Relaxed structures from a DFT study of interstitial Ta at the 30° Shockley partial in Si (Fd-3m)

They can include metastable forms and reference structures, such as a clean host or a free molecule. Learned potentials proposed many of the starting structures, and made any amorphous part.

The defect in the dipole's cell (Si576Ta, charge +1), relaxed in r2SCAN:
577
Lattice="20.5541 -18.8822 0.9265 19.5229 18.8822 -0.7957 0 0 15.3992" pbc="T T T"
Si 11.991 9.027 -0.328
Si 27.569 9.819 -0.261
Si 16.5 5.89 -0.156
Si 25.386 6.665 -0.17
Si 25.364 9.015 -0.182
Si 14.228 9.817 -0.22
Si 14.251 12.19 -0.211
Si 16.551 3.534 -0.087
Si 23.228 3.529 -0.065
Si 23.175 5.881 -0.122
Si 18.726 6.669 -0.125
Si 18.707 9.025 -0.143
Si 20.931 9.806 -0.136
Si 20.939 12.163 -0.109
Si 23.159 12.947 -0.132
Si 16.496 12.964 -0.13
Si 16.564 15.326 -0.052
Si 23.194 15.303 -0.066
Si 21.019 2.741 -0.044
Si 18.808 16.112 -0.02
Si 12.38 -0.411 0.141
Si 18.914 -0.397 0.082
Si 14.552 0.39 0.068
Si 21.12 0.388 0.065
Si 12.42 -2.778 0.267
Si 25.726 -2.742 0.276
Si 28.075 -6.673 0.399
Si 10.287 -6.036 0.438
Si 10.282 -3.727 0.438
Si 30.268 -3.513 0.448
Si 30.319 -5.886 0.491
Si 8.048 -6.731 0.557
Si 5.878 -2.776 0.672
Si 32.558 -2.644 0.712
Si 5.955 -0.395 0.85
Si 3.792 0.409 0.941
Si 39.563 -0.403 1.069
Si 37.38 0.419 1.125
Si 4.068 2.763 1.164
Si 6.336 3.528 1.243
Si 32.801 -0.291 1.27
Si 6.377 5.892 1.318
Si 33.112 3.667 1.481
Si 33.131 5.992 1.508
Si 8.626 6.644 1.515
Si 28.704 6.71 1.615
Si 28.689 9.05 1.635
Si 10.874 9.831 1.571
Si 9.188 -0.626 1.718
Si 10.952 2.693 1.679
Si 30.909 2.901 1.674
Si 13.137 5.879 1.675
Si 26.509 5.89 1.743
Si 15.355 9.036 1.721
Si 13.175 3.516 1.76
Si 26.552 3.535 1.798
Si 19.844 5.882 1.809
Si 15.366 6.672 1.751
Si 22.061 6.663 1.803
Si 22.039 9.016 1.786
Si 17.588 9.814 1.775
Si 24.256 9.795 1.752
Si 24.255 12.145 1.775
Si 17.603 12.175 1.799
Si 19.835 12.954 1.823
Si 17.68 2.745 1.861
Si 24.35 2.745 1.861
Si 19.898 3.527 1.87
Si 19.89 15.311 1.897
Si 22.116 16.106 1.883
Si 15.597 -0.399 2.042
Si 22.262 -0.399 1.987
Si 28.831 -0.369 1.975
Si 11.248 0.367 2.038
Si 17.802 0.393 2.005
Si 24.464 0.392 1.962
Si 17.983 -16.096 2.109
Si 20.206 -15.309 2.086
Si 20.166 -3.533 2.116
Si 15.721 -2.752 2.129
Si 22.38 -2.751 2.124
Si 20.247 -12.952 2.155
Si 22.476 -12.174 2.17
Si 15.828 -12.139 2.215
Si 15.823 -9.794 2.237
Si 22.487 -9.815 2.198
Si 18.04 -9.017 2.197
Si 24.719 -9.04 2.243
Si 18.012 -6.666 2.182
Si 24.704 -6.678 2.221
Si 13.568 -5.904 2.245
Si 20.229 -5.886 2.171
Si 13.524 -3.551 2.193
Si 26.898 -3.53 2.219
Si 26.937 -5.893 2.298
Si 9.169 -2.885 2.329
Si 29.12 -2.693 2.306
Si 30.88 0.648 2.292
Si 29.197 -9.856 2.398
Si 11.386 -9.064 2.355
Si 11.373 -6.726 2.374
Si 31.447 -6.67 2.456
Si 6.943 -5.96 2.502
Si 6.961 -3.621 2.547
Si 33.685 -5.881 2.619
Si 33.719 -3.504 2.665
Si 7.259 0.363 2.698
Si 36.002 -2.755 2.792
Si 2.723 -0.408 2.86
Si 0.536 0.404 2.912
Si 36.287 -0.403 3.029
Si 34.124 0.404 3.145
Si 7.48 2.704 3.151
Si 34.205 2.787 3.33
Si 32.023 6.741 3.449
Si 9.75 3.431 3.535
Si 9.754 5.822 3.474
Si 11.992 9.026 3.524
Si 29.791 3.73 3.566
Si 29.787 6.037 3.559
Si 11.989 6.645 3.573
Si 14.226 9.825 3.628
Si 27.583 9.805 3.59
Si 14.246 12.2 3.64
Si 14.319 2.736 3.727
Si 27.657 2.771 3.729
Si 16.496 5.885 3.692
Si 23.184 5.883 3.727
Si 18.722 6.667 3.725
Si 25.396 6.669 3.677
Si 18.706 9.025 3.703
Si 25.37 9.02 3.667
Si 20.931 9.806 3.714
Si 20.944 12.164 3.738
Si 23.168 12.947 3.716
Si 16.491 12.96 3.725
Si 21.027 2.744 3.805
Si 16.545 3.527 3.765
Si 23.235 3.53 3.783
Si 16.536 15.32 3.798
Si 23.217 15.305 3.779
Si 18.781 16.11 3.828
Si 18.952 -0.393 3.924
Si 25.522 -0.399 3.927
Si 21.155 0.392 3.908
Si 27.694 0.404 3.869
Si 21.286 -16.111 4.002
Si 23.526 -15.32 4.024
Si 19.047 -2.746 4.029
Si 12.227 -0.428 4.048
Si 14.441 0.387 3.95
Si 16.891 -15.3 4.054
Si 23.579 -12.961 4.097
Si 16.921 -12.945 4.119
Si 19.142 -12.165 4.089
Si 19.145 -9.809 4.117
Si 21.369 -9.031 4.119
Si 21.346 -6.675 4.103
Si 16.9 -5.887 4.108
Si 23.571 -5.898 4.13
Si 16.841 -3.536 4.054
Si 23.516 -3.543 4.064
Si 12.413 -2.774 4.125
Si 25.736 -2.747 4.104
Si 25.821 -12.189 4.161
Si 25.842 -9.822 4.181
Si 14.712 -9.02 4.172
Si 14.69 -6.673 4.16
Si 28.087 -6.665 4.247
Si 12.505 -9.815 4.259
Si 28.082 -9.044 4.295
Si 10.243 -5.916 4.297
Si 30.324 -5.845 4.338
Si 10.223 -3.555 4.302
Si 30.337 -3.457 4.279
Si 8.046 -6.73 4.41
Si 5.92 -2.796 4.515
Si 32.617 -2.717 4.609
Si 6.136 -0.434 4.637
Si 3.93 0.39 4.745
Si 30.932 0.624 4.744
Si 32.982 -0.396 5.032
Si 39.496 -0.405 4.951
Si 37.305 0.404 5.015
Si 4.089 2.754 5.004
Si 6.35 3.517 5.077
Si 6.387 5.885 5.159
Si 33.136 3.622 5.277
Si 33.142 5.96 5.339
Si 30.935 2.875 5.393
Si 8.632 6.642 5.36
Si 10.872 9.837 5.419
Si 10.923 2.679 5.544
Si 13.128 5.867 5.528
Si 28.697 6.724 5.523
Si 28.687 9.06 5.515
Si 13.159 3.5 5.614
Si 26.501 5.899 5.604
Si 15.361 6.661 5.597
Si 15.355 9.025 5.562
Si 22.038 9.015 5.636
Si 17.588 9.806 5.624
Si 24.255 9.791 5.604
Si 24.25 12.141 5.631
Si 17.609 12.166 5.646
Si 28.988 -0.358 5.714
Si 17.686 2.748 5.709
Si 24.346 2.746 5.718
Si 19.903 3.53 5.719
Si 26.543 3.547 5.652
Si 19.847 5.884 5.658
Si 22.065 6.663 5.651
Si 19.839 12.952 5.669
Si 19.89 15.309 5.733
Si 22.121 16.106 5.72
Si 15.633 -0.398 5.85
Si 17.83 0.396 5.83
Si 24.442 0.393 5.847
Si 20.189 -15.315 5.939
Si 22.246 -0.4 5.862
Si 17.96 -16.11 5.96
Si 20.238 -12.957 6.007
Si 22.468 -12.173 6.022
Si 22.485 -9.814 6.048
Si 18.038 -9.021 6.047
Si 18.01 -6.669 6.035
Si 20.226 -5.889 6.022
Si 13.53 -3.553 6.044
Si 20.166 -3.535 5.964
Si 15.726 -2.751 5.972
Si 22.38 -2.753 5.967
Si 11.09 0.347 5.988
Si 15.829 -12.147 6.058
Si 15.822 -9.799 6.086
Si 24.718 -9.036 6.093
Si 24.708 -6.674 6.068
Si 13.573 -5.904 6.09
Si 26.942 -5.884 6.14
Si 26.904 -3.517 6.057
Si 29.138 -2.694 6.121
Si 29.2 -9.858 6.245
Si 11.385 -9.059 6.188
Si 11.376 -6.725 6.181
Si 31.441 -6.663 6.303
Si 9.142 -2.875 6.308
Si 6.937 -5.966 6.359
Si 6.943 -3.627 6.427
Si 33.686 -5.901 6.49
Si 33.733 -3.532 6.542
Si 35.994 -2.762 6.662
Si 2.781 -0.407 6.654
Si 0.59 0.399 6.717
Si 7.092 0.391 6.652
Si 36.167 -0.4 6.925
Si 9.142 -0.623 6.962
Si 33.967 0.423 7.041
Si 7.45 2.721 7.021
Si 34.167 2.785 7.181
Si 9.745 5.826 7.328
Si 32.033 6.717 7.287
Si 9.734 3.439 7.391
Si 29.855 3.544 7.399
Si 29.835 5.904 7.401
Si 11.983 6.645 7.423
Si 11.99 9.025 7.371
Si 27.569 9.818 7.448
Si 16.5 5.892 7.541
Si 25.388 6.664 7.537
Si 25.364 9.014 7.523
Si 14.232 9.796 7.477
Si 14.262 12.158 7.481
Si 14.332 2.737 7.573
Si 27.665 2.764 7.57
Si 16.551 3.535 7.613
Si 23.233 3.529 7.638
Si 23.176 5.881 7.581
Si 18.725 6.67 7.575
Si 18.705 9.028 7.556
Si 20.93 9.807 7.564
Si 20.937 12.164 7.591
Si 16.499 12.949 7.573
Si 23.158 12.946 7.568
Si 16.563 15.308 7.642
Si 23.19 15.303 7.632
Si 25.637 -0.397 7.743
Si 27.849 0.419 7.652
Si 21.024 2.742 7.658
Si 18.804 16.107 7.676
Si 21.294 -16.115 7.841
Si 12.379 -0.41 7.841
Si 18.921 -0.395 7.787
Si 14.551 0.39 7.769
Si 21.13 0.389 7.773
Si 16.868 -15.313 7.904
Si 23.534 -15.325 7.862
Si 23.582 -12.966 7.939
Si 19.133 -12.171 7.94
Si 16.835 -3.535 7.905
Si 23.514 -3.539 7.906
Si 19.043 -2.748 7.878
Si 25.735 -2.749 7.938
Si 16.911 -12.955 7.969
Si 25.824 -12.197 8.004
Si 19.143 -9.814 7.967
Si 25.841 -9.829 8.027
Si 14.706 -9.029 8.021
Si 21.367 -9.033 7.969
Si 14.68 -6.68 8.012
Si 21.348 -6.676 7.951
Si 16.891 -5.888 7.959
Si 23.573 -5.896 7.976
Si 12.419 -2.777 7.968
Si 12.494 -9.818 8.105
Si 28.079 -9.048 8.142
Si 28.079 -6.669 8.093
Si 10.285 -6.033 8.142
Si 10.281 -3.725 8.14
Si 30.304 -3.46 8.118
Si 30.314 -5.848 8.188
Si 8.048 -6.731 8.262
Si 5.875 -2.776 8.371
Si 32.574 -2.72 8.446
Si 5.952 -0.395 8.549
Si 3.788 0.407 8.64
Si 39.562 -0.408 8.764
Si 37.376 0.403 8.807
Si 4.066 2.762 8.863
Si 6.334 3.526 8.942
Si 32.846 -0.401 8.968
Si 6.376 5.891 9.017
Si 33.125 3.601 9.154
Si 33.139 5.943 9.193
Si 8.625 6.642 9.214
Si 28.711 6.701 9.331
Si 28.693 9.044 9.345
Si 10.87 9.833 9.268
Si 9.186 -0.624 9.418
Si 10.951 2.693 9.379
Si 30.92 2.857 9.363
Si 13.137 5.878 9.374
Si 15.357 9.03 9.423
Si 13.174 3.516 9.459
Si 26.564 3.529 9.509
Si 19.843 5.882 9.51
Si 26.514 5.885 9.452
Si 15.367 6.668 9.452
Si 22.061 6.664 9.504
Si 22.037 9.017 9.487
Si 17.588 9.812 9.479
Si 24.254 9.796 9.454
Si 24.253 12.145 9.476
Si 17.604 12.173 9.506
Si 19.835 12.954 9.525
Si 17.681 2.746 9.561
Si 24.361 2.744 9.564
Si 19.898 3.528 9.57
Si 19.885 15.311 9.597
Si 22.112 16.106 9.582
Si 15.597 -0.398 9.742
Si 22.291 -0.399 9.692
Si 28.848 -0.389 9.651
Si 11.246 0.368 9.738
Si 17.802 0.394 9.705
Si 24.507 0.392 9.663
Si 17.973 -16.111 9.797
Si 20.197 -15.317 9.78
Si 20.168 -3.534 9.81
Si 15.722 -2.752 9.829
Si 22.383 -2.752 9.811
Si 20.241 -12.96 9.853
Si 15.824 -12.154 9.91
Si 22.47 -12.18 9.867
Si 15.821 -9.805 9.934
Si 22.482 -9.821 9.895
Si 18.037 -9.024 9.894
Si 24.713 -9.046 9.94
Si 18.012 -6.671 9.881
Si 24.697 -6.685 9.916
Si 13.568 -5.904 9.946
Si 20.229 -5.888 9.868
Si 13.524 -3.551 9.894
Si 26.87 -3.542 9.893
Si 30.925 0.585 9.929
Si 26.927 -5.903 9.989
Si 9.166 -2.883 10.03
Si 29.082 -2.721 9.961
Si 29.195 -9.858 10.096
Si 11.387 -9.065 10.056
Si 11.373 -6.726 10.076
Si 31.434 -6.668 10.152
Si 6.941 -5.959 10.203
Si 6.959 -3.62 10.247
Si 33.698 -5.951 10.322
Si 33.781 -3.595 10.279
Si 7.256 0.364 10.397
Si 36.031 -2.769 10.507
Si 2.719 -0.407 10.56
Si 0.529 0.401 10.612
Si 36.322 -0.416 10.731
Si 34.155 0.362 10.82
Si 7.478 2.704 10.85
Si 34.214 2.756 11.029
Si 32.034 6.717 11.134
Si 9.748 3.431 11.235
Si 9.752 5.822 11.173
Si 11.991 9.024 11.22
Si 29.823 3.676 11.277
Si 29.806 5.996 11.264
Si 11.988 6.644 11.272
Si 14.228 9.811 11.336
Si 27.583 9.806 11.291
Si 14.318 2.736 11.426
Si 27.677 2.749 11.441
Si 16.495 5.885 11.395
Si 23.184 5.881 11.426
Si 18.721 6.667 11.426
Si 25.397 6.668 11.379
Si 18.706 9.024 11.406
Si 25.37 9.019 11.368
Si 20.93 9.807 11.414
Si 14.252 12.182 11.354
Si 20.944 12.164 11.439
Si 23.167 12.949 11.416
Si 16.492 12.96 11.436
Si 21.029 2.743 11.504
Si 16.544 3.527 11.465
Si 23.238 3.527 11.482
Si 16.543 15.322 11.522
Si 23.214 15.307 11.478
Si 18.787 16.111 11.536
Si 18.956 -0.394 11.62
Si 25.573 -0.393 11.643
Si 14.439 0.387 11.649
Si 21.161 0.39 11.603
Si 27.779 0.376 11.59
Si 21.28 -16.114 11.698
Si 16.892 -15.31 11.747
Si 23.521 -15.324 11.722
Si 19.051 -2.747 11.727
Si 12.226 -0.428 11.747
Si 16.919 -12.953 11.816
Si 23.574 -12.966 11.795
Si 19.14 -12.17 11.787
Si 19.143 -9.813 11.816
Si 21.367 -9.034 11.817
Si 21.344 -6.677 11.802
Si 16.9 -5.89 11.806
Si 23.569 -5.901 11.826
Si 16.844 -3.538 11.753
Si 23.5 -3.545 11.757
Si 12.413 -2.774 11.824
Si 25.713 -2.744 11.772
Si 25.815 -12.196 11.859
Si 25.833 -9.832 11.879
Si 14.713 -9.027 11.868
Si 14.69 -6.678 11.858
Si 28.07 -6.684 11.939
Si 30.257 -3.497 11.919
Si 12.509 -9.833 11.951
Si 28.07 -9.059 11.993
Si 10.243 -5.915 11.996
Si 30.299 -5.872 12.045
Si 10.222 -3.554 12.001
Si 8.045 -6.729 12.11
Si 32.651 -2.918 12.174
Si 5.917 -2.794 12.214
Si 6.134 -0.432 12.337
Si 3.927 0.391 12.444
Si 30.989 0.524 12.369
Si 39.498 -0.403 12.66
Si 37.312 0.417 12.723
Si 4.086 2.754 12.703
Si 6.349 3.517 12.777
Si 33.159 -0.261 12.854
Si 6.385 5.885 12.858
Si 33.145 3.605 12.98
Si 33.142 5.948 13.033
Si 30.962 2.79 13.109
Si 8.631 6.641 13.06
Si 10.872 9.83 13.117
Si 10.923 2.679 13.244
Si 13.127 5.868 13.228
Si 28.703 6.711 13.214
Si 28.69 9.05 13.209
Si 13.159 3.5 13.314
Si 26.506 5.89 13.302
Si 15.36 6.662 13.302
Si 22.063 6.663 13.349
Si 15.354 9.026 13.272
Si 22.038 9.015 13.335
Si 17.588 9.806 13.326
Si 24.254 9.794 13.302
Si 24.249 12.142 13.329
Si 17.685 2.747 13.408
Si 24.347 2.744 13.418
Si 19.901 3.528 13.416
Si 26.548 3.535 13.351
Si 19.846 5.883 13.357
Si 17.61 12.167 13.351
Si 19.84 12.953 13.371
Si 19.895 15.311 13.439
Si 22.124 16.107 13.422
Si 15.632 -0.4 13.546
Si 29.063 -0.384 13.516
Si 17.828 0.394 13.525
Si 24.446 0.391 13.542
Si 20.194 -15.31 13.638
Si 22.248 -0.402 13.557
Si 17.966 -16.096 13.66
Si 20.241 -12.952 13.706
Si 22.47 -12.171 13.72
Si 22.484 -9.812 13.747
Si 18.038 -9.022 13.746
Si 18.01 -6.67 13.734
Si 20.227 -5.889 13.721
Si 13.53 -3.555 13.742
Si 20.167 -3.536 13.665
Si 15.727 -2.753 13.67
Si 22.382 -2.753 13.67
Si 11.09 0.348 13.687
Si 15.829 -12.152 13.756
Si 15.822 -9.803 13.783
Si 24.718 -9.038 13.793
Si 24.701 -6.674 13.769
Si 13.573 -5.907 13.787
Si 26.94 -5.896 13.84
Si 26.808 -3.524 13.753
Si 29.061 -2.857 13.818
Ta 31.378 -1.753 13.812
Si 29.196 -9.859 13.944
Si 11.387 -9.067 13.879
Si 11.377 -6.731 13.875
Si 31.438 -6.672 13.996
Si 9.142 -2.875 14.007
Si 6.936 -5.962 14.057
Si 6.942 -3.625 14.125
Si 33.674 -5.894 14.185
Si 33.764 -3.523 14.218
Si 35.999 -2.72 14.379
Si 2.783 -0.406 14.357
Si 0.593 0.403 14.423
Si 7.093 0.392 14.351
Si 36.166 -0.358 14.642
Si 9.143 -0.622 14.662
Si 7.45 2.722 14.721
Si 34.015 0.613 14.83
Si 34.213 2.93 14.93
Si 9.746 5.828 15.028
Si 32.031 6.716 14.981
Si 9.734 3.44 15.091
Si 29.855 3.523 15.09
Si 29.836 5.892 15.092
Si 11.984 6.647 15.123
Si 14.332 2.736 15.272
Si 27.664 2.748 15.267
Si 27.819 0.395 15.385
Si 21.295 -16.111 15.542
Si 25.605 -0.398 15.454
Si 16.916 -15.256 15.613
Si 23.535 -15.323 15.563
Si 23.582 -12.964 15.64
Si 19.153 -12.147 15.641
Si 16.835 -3.536 15.605
Si 23.508 -3.538 15.619
Si 19.043 -2.749 15.579
Si 16.935 -12.914 15.672
Si 25.824 -12.198 15.704
Si 19.153 -9.797 15.667
Si 25.839 -9.83 15.728
Si 14.706 -9.031 15.719
Si 21.375 -9.023 15.67
Si 14.679 -6.681 15.711
Si 21.351 -6.669 15.653
Si 16.89 -5.889 15.658
Si 23.576 -5.893 15.681
Si 12.492 -9.819 15.8
Si 28.077 -9.053 15.843
